Relaxed point defects in Mg3Zn2O5 (I4/mmm)

Each is one defect in a periodic cell, named by the atoms that it adds and removes. Nearby atoms may have rearranged, and its site needn't be the most stable one. Unless it was free, the lattice is the bulk crystal's, which may come from another functional.

Cu in place of one Mg atom (CuMg29O50Zn20, atomic moments summing to 1 μB), loosely relaxed in r2SCAN:
100
Lattice="8.984 -2.9947 0 -2.9947 -8.984 0 1.4973 1.4973 -10.568" pbc="T T T"
O 3.001 -5.99 -10.563
O 5.991 -5.984 -10.563
Mg 1.506 -4.487 -10.565
O 0.004 -2.994 -10.566
O 3.003 -2.995 -10.562
O 5.998 -0.005 -10.565
O -1.492 -7.488 -8.585
Zn 6.012 -9.001 -8.458
O 1.498 -7.489 -8.452
O 7.492 -7.49 -8.453
Zn -0.011 -6.008 -8.461
Zn 9.005 -2.977 -8.46
O 1.501 -1.495 -8.452
O 7.495 -1.499 -8.45
Zn 2.982 0.014 -8.458
Zn 2.999 -8.985 -8.444
O 4.501 -7.493 -8.446
Zn 2.996 -5.993 -8.445
Zn 5.992 -5.989 -8.445
O 1.495 -4.498 -8.445
O 4.497 -4.491 -8.449
O 7.498 -4.487 -8.444
Zn 0.003 -2.994 -8.445
Zn 3.001 -2.992 -8.446
Zn 6 -2.995 -8.446
O 4.495 -1.493 -8.445
Mg 1.488 -7.49 -6.354
Mg 4.485 -7.481 -6.355
Mg 7.487 -7.5 -6.355
Mg 1.509 -4.48 -6.355
Mg 4.495 -4.494 -6.353
Mg 7.487 -4.504 -6.354
Mg 1.504 -1.487 -6.354
Mg 4.511 -1.504 -6.354
Mg 7.502 -1.497 -6.353
O 3 -8.984 -6.318
O 6.006 -9.001 -6.315
Cu -1.493 -7.488 -6.338
O -0.02 -6.011 -6.317
O 2.985 -5.988 -6.32
O 5.99 -6 -6.32
O 0.004 -2.997 -6.319
O 3.005 -2.984 -6.32
O 6.006 -3.001 -6.319
O 9.014 -2.973 -6.313
O 2.986 0.012 -6.314
O 4.501 -10.479 -4.257
O 1.5 -7.486 -4.258
O 4.492 -7.491 -4.266
O 7.494 -7.489 -4.259
O 1.497 -4.494 -4.267
O 4.499 -4.493 -4.261
O 7.492 -4.495 -4.266
O 1.505 -1.495 -4.257
O 4.496 -1.498 -4.266
Mg -0.004 -8.972 -4.208
Mg 2.997 -8.985 -4.221
Mg 6.006 -8.992 -4.208
Mg -0.008 -6.003 -4.207
Mg 2.993 -5.988 -4.222
Mg 5.991 -5.999 -4.224
Mg 0.007 -2.995 -4.221
Mg 3 -2.992 -4.223
Mg 6 -2.995 -4.224
Mg 9 -2.985 -4.207
O -1.493 -7.487 -4.122
Zn 4.496 -10.479 -2.132
O 0.021 -8.999 -2.109
O 2.996 -8.98 -2.123
O 5.98 -8.967 -2.108
Zn -1.492 -7.483 -2.096
Zn 1.496 -7.488 -2.126
Zn 4.493 -7.484 -2.131
Zn 7.494 -7.489 -2.127
O 0.023 -5.974 -2.105
O 3 -5.992 -2.121
O 5.991 -5.991 -2.127
Zn 1.504 -4.493 -2.13
Zn 4.496 -4.493 -2.132
Zn 7.484 -4.498 -2.136
O 0.005 -2.998 -2.126
O 3.001 -3.003 -2.125
O 5.989 -2.994 -2.128
O 8.974 -3.009 -2.116
Zn 1.506 -1.497 -2.131
Zn 4.5 -1.5 -2.131
O 4.488 -10.475 -0.018
Mg 0.009 -8.992 -0.004
Mg 2.999 -8.985 -0.002
Mg 5.989 -8.98 -0.003
O -1.485 -7.481 -0.02
Mg 2.999 -5.99 -0.001
Mg 5.993 -5.99 -0.003
O 4.494 -4.492 -0.001
O 7.48 -4.504 -0.018
Mg 0.004 -2.995 -0.008
Mg 3 -2.994 -0.002
Mg 5.995 -2.996 -0.007
Mg 8.982 -3.001 -0.042
O 1.509 -1.507 -0.018

Cu in place of one Mg atom (CuMg29O50Zn20, charge +1, atomic moments summing to 1.9 μB), loosely relaxed in r2SCAN:
100
Lattice="8.984 -2.9947 0 -2.9947 -8.984 0 1.4973 1.4973 -10.568" pbc="T T T"
O -0.002 -5.996 -10.566
O 2.996 -5.991 -10.566
Mg 1.506 -4.488 -10.567
O 0.005 -2.996 -10.565
Zn 5.988 -8.977 -8.469
Zn 0.011 -5.983 -8.459
O 4.497 -4.493 -8.451
Zn 3.006 -2.993 -8.451
Zn 5.998 -2.998 -8.451
Zn 8.982 -3.003 -8.467
Zn 3.003 -0.006 -8.467
Zn 2.998 -8.985 -8.444
O -1.493 -7.486 -8.404
O 1.489 -7.486 -8.445
O 4.497 -7.494 -8.442
O 7.49 -7.498 -8.446
Zn 2.998 -5.988 -8.449
Zn 5.988 -5.989 -8.449
O 1.495 -4.494 -8.441
O 7.499 -4.492 -8.442
Zn 0.003 -2.995 -8.445
O 1.504 -1.486 -8.448
O 4.496 -1.489 -8.442
O 7.504 -1.499 -8.447
Mg 1.505 -7.482 -6.352
Mg 4.472 -7.47 -6.355
Mg 7.487 -7.483 -6.353
Mg 1.524 -4.469 -6.355
Mg 4.496 -4.49 -6.354
Mg 7.47 -4.522 -6.356
Mg 1.505 -1.499 -6.356
Mg 4.524 -1.521 -6.355
Mg 7.486 -1.498 -6.355
O 2.996 -8.983 -6.318
O 6.038 -9.032 -6.311
Cu -1.492 -7.492 -6.346
O -0.045 -6.032 -6.309
O 2.985 -5.983 -6.319
O 5.983 -6.007 -6.319
O 0.007 -2.997 -6.318
O 3.005 -2.978 -6.32
O 6.014 -3.005 -6.32
O 9.033 -2.954 -6.313
O 2.961 0.044 -6.309
O 4.507 -10.487 -4.265
O -1.494 -7.485 -4.295
O 1.494 -7.49 -4.261
O 4.496 -7.49 -4.265
O 7.491 -7.5 -4.261
O 1.495 -4.49 -4.267
O 4.498 -4.497 -4.261
O 7.496 -4.489 -4.27
O 1.505 -1.493 -4.265
O 4.496 -1.489 -4.265
Mg 0.012 -8.992 -4.207
Mg 3.003 -8.986 -4.218
Mg 5.981 -8.976 -4.207
Mg 0.015 -5.982 -4.207
Mg 2.993 -5.987 -4.218
Mg 5.994 -5.995 -4.219
Mg 0.001 -2.995 -4.219
Mg 3.006 -2.994 -4.219
Mg 5.994 -2.997 -4.221
Mg 8.984 -3.007 -4.211
Zn 4.494 -10.482 -2.136
O -0.008 -8.973 -2.124
O 3 -8.986 -2.121
O 6.004 -8.997 -2.124
Zn -1.494 -7.486 -2.091
Zn 1.503 -7.489 -2.128
Zn 4.492 -7.482 -2.128
Zn 7.493 -7.484 -2.127
O -0.009 -6.002 -2.123
O 2.993 -5.989 -2.122
O 5.993 -5.992 -2.122
Zn 1.504 -4.491 -2.128
Zn 4.495 -4.492 -2.133
Zn 7.484 -4.499 -2.136
O 0.004 -2.993 -2.123
O 3 -2.991 -2.122
O 6 -2.997 -2.124
O 9 -2.986 -2.134
Zn 1.504 -1.503 -2.135
Zn 4.502 -1.5 -2.128
O 1.501 -10.481 -0.002
O 4.504 -10.49 -0.004
Mg 0.01 -8.988 0
Mg 2.998 -8.985 -0.004
Mg 5.991 -8.979 0
O 4.498 -7.49 -0.003
Mg 2.999 -5.99 -0.002
Mg 5.994 -5.991 -0.006
O 1.5 -4.492 -0.002
O 4.499 -4.492 0
O 7.499 -4.486 -0.006
Mg 0.005 -2.998 -0.006
Mg 3.001 -2.996 -0.005
Mg 5.991 -2.996 -0.006
O 1.496 -1.49 -0.002
Mg 0.002 -0.004 -0.032

Cu in place of one Mg atom (CuMg56O95Zn38, charge -1), relaxed in r2SCAN:
190
Lattice="11.9787 -2.9947 0 1.4973 7.4867 -10.568 7.4867 4.492 10.568" pbc="T T T"
O 13.474 4.493 -8.596
O 7.488 4.491 -8.451
O 10.483 4.494 -8.448
Zn 2.964 6.014 -8.407
Zn 5.98 5.986 -8.433
Zn 8.99 5.988 -8.43
Zn 12.004 5.966 -8.406
O 4.489 7.485 -8.449
Mg 4.508 4.474 -6.35
O 11.89 2.907 -6.314
O 8.966 2.993 -6.313
Mg 1.495 4.527 -6.347
Mg 7.494 4.493 -6.349
Mg 10.518 4.493 -6.347
Cu 13.482 4.492 -6.323
O 3.078 5.902 -6.316
O 6.001 5.986 -6.313
O 8.97 5.992 -6.312
O 11.894 6.076 -6.315
O 15.06 6.078 -6.316
Mg 4.455 7.486 -6.348
Mg 7.477 7.484 -6.348
Mg 10.464 7.504 -6.348
O 13.475 1.498 -4.253
O 10.483 4.493 -4.252
O 4.49 7.485 -4.254
O 13.478 7.486 -4.252
O 7.482 1.497 -4.249
O 10.471 1.487 -4.24
Mg 2.997 2.999 -4.221
Mg 5.991 2.994 -4.213
Mg 8.99 2.993 -4.219
Mg 11.993 3.01 -4.238
O 4.502 4.482 -4.242
O 7.489 4.49 -4.249
Mg 2.98 6.003 -4.24
Mg 5.986 5.987 -4.222
Mg 8.989 5.991 -4.22
Mg 11.994 5.976 -4.238
Mg 14.96 5.976 -4.239
O 7.484 7.487 -4.249
O 10.472 7.496 -4.24
O 16.48 7.498 -4.241
Mg 5.984 8.985 -4.22
Mg 8.983 8.983 -4.211
O 13.476 4.493 -4.12
O 8.98 0.003 -2.113
O 11.983 0 -2.118
Zn 1.507 1.501 -2.124
Zn 4.496 1.497 -2.119
Zn 7.491 1.499 -2.118
Zn 10.485 1.499 -2.121
Zn 13.477 1.508 -2.127
O 2.998 2.995 -2.119
O 5.992 2.993 -2.112
O 8.982 3 -2.114
O 11.964 2.981 -2.103
O 14.989 2.98 -2.106
Zn 4.493 4.496 -2.13
Zn 7.489 4.496 -2.128
Zn 10.492 4.495 -2.129
Zn 13.481 4.495 -2.099
Zn 16.467 4.49 -2.132
O 5.994 5.991 -2.117
O 8.983 5.986 -2.114
O 11.965 6.004 -2.103
O 14.992 6.005 -2.104
Zn 7.492 7.484 -2.124
Zn 10.487 7.486 -2.122
Zn 13.481 7.477 -2.125
Zn 16.473 7.488 -2.121
O 5.99 8.977 -2.117
O 8.985 8.982 -2.114
O 11.987 8.984 -2.118
O 14.973 8.99 -2.115
Zn 7.482 10.476 -2.119
O 7.485 -1.498 0.003
O 10.474 -1.488 -0.014
Mg 2.987 -0.001 0.008
Mg 5.987 -0.003 0.007
Mg 8.986 -0.005 0.008
Mg 11.979 -0.007 0.005
O 1.506 1.505 -0.014
O 4.493 1.496 0.002
O 7.485 1.499 -0.001
O 10.478 1.497 0.007
O 13.474 1.499 0.003
Mg 2.99 2.991 0.003
Mg 5.987 2.995 0.003
Mg 8.983 2.996 0.002
Mg 11.973 2.989 0.005
Mg 14.975 2.99 0.001
O 4.495 4.491 0.001
O 7.485 4.492 0.003
O 10.479 4.492 0.004
O 13.475 4.492 -0.002
O 16.47 4.49 -0.001
Mg 5.99 5.99 -0.001
Mg 8.984 5.991 0.004
Mg 11.973 5.993 0.005
Mg 14.979 5.994 0.004
Mg 17.971 5.992 0.004
O 7.487 7.483 0.003
O 10.477 7.487 0.007
O 13.477 7.486 0
O 16.472 7.492 0.007
O 19.457 7.478 -0.013
Mg 8.983 8.992 0.007
Mg 11.976 8.988 0.004
Mg 14.975 8.986 0.004
Mg 17.977 8.985 0.01
O 10.49 10.473 -0.015
O 13.478 10.483 0.003
O 5.984 0 2.117
O 8.971 0.009 2.109
O 11.977 0.002 2.118
O 14.98 0.01 2.108
Zn 4.476 1.494 2.133
Zn 7.479 1.496 2.12
Zn 10.472 1.487 2.133
Zn 13.47 1.49 2.131
O 5.989 2.994 2.119
O 8.979 2.998 2.119
O 11.976 2.996 2.118
O 14.971 2.999 2.117
Zn 4.486 4.491 2.122
Zn 7.482 4.492 2.129
Zn 10.477 4.49 2.13
Zn 13.472 4.488 2.129
Zn 16.468 4.492 2.12
O 5.985 5.984 2.118
O 8.981 5.988 2.119
O 11.977 5.984 2.118
O 14.968 5.988 2.117
O 17.957 5.979 2.109
Zn 7.482 7.494 2.13
Zn 10.478 7.499 2.132
Zn 13.475 7.487 2.118
Zn 16.48 7.491 2.134
O 8.98 8.984 2.119
O 11.986 8.974 2.107
Zn 13.448 -1.522 2.16
Zn 19.488 7.514 2.165
Mg 11.979 -0.036 4.22
Mg 14.99 0.017 4.219
Mg 5.992 2.99 4.22
Mg 8.985 2.997 4.221
Mg 11.977 2.989 4.22
Mg 14.97 3 4.22
Mg 17.968 2.99 4.22
Mg 8.983 5.995 4.22
Mg 11.974 5.986 4.219
Mg 14.967 5.993 4.218
Mg 17.949 5.972 4.219
O 4.508 1.499 4.255
O 7.486 1.501 4.257
O 10.48 1.515 4.254
O 13.478 1.516 4.254
O 16.474 1.501 4.256
O 7.487 4.488 4.257
O 10.48 4.491 4.256
O 13.473 4.496 4.255
O 16.464 4.488 4.255
O 7.482 7.468 4.254
O 10.481 7.469 4.254
O 13.475 7.482 4.255
Mg 10.481 1.491 6.348
Mg 13.478 1.494 6.349
O 5.993 2.995 6.32
O 8.984 2.997 6.319
O 11.979 2.995 6.318
O 14.975 2.998 6.319
O 17.964 2.993 6.319
Mg 19.463 4.496 6.348
O 8.985 5.989 6.318
O 11.98 5.986 6.318
Mg 16.472 1.497 6.357
Mg 7.488 4.494 6.353
Mg 10.482 4.492 6.352
Mg 13.475 4.49 6.353
Mg 16.468 4.494 6.357
Zn 8.991 2.991 8.445
Zn 11.981 2.994 8.445
Zn 14.977 2.996 8.448
Zn 17.972 2.999 8.446
O 7.489 4.491 8.442
O 16.471 1.501 8.455
O 10.488 4.492 8.45
O 13.478 4.493 8.454
Mg 7.487 4.492 10.53
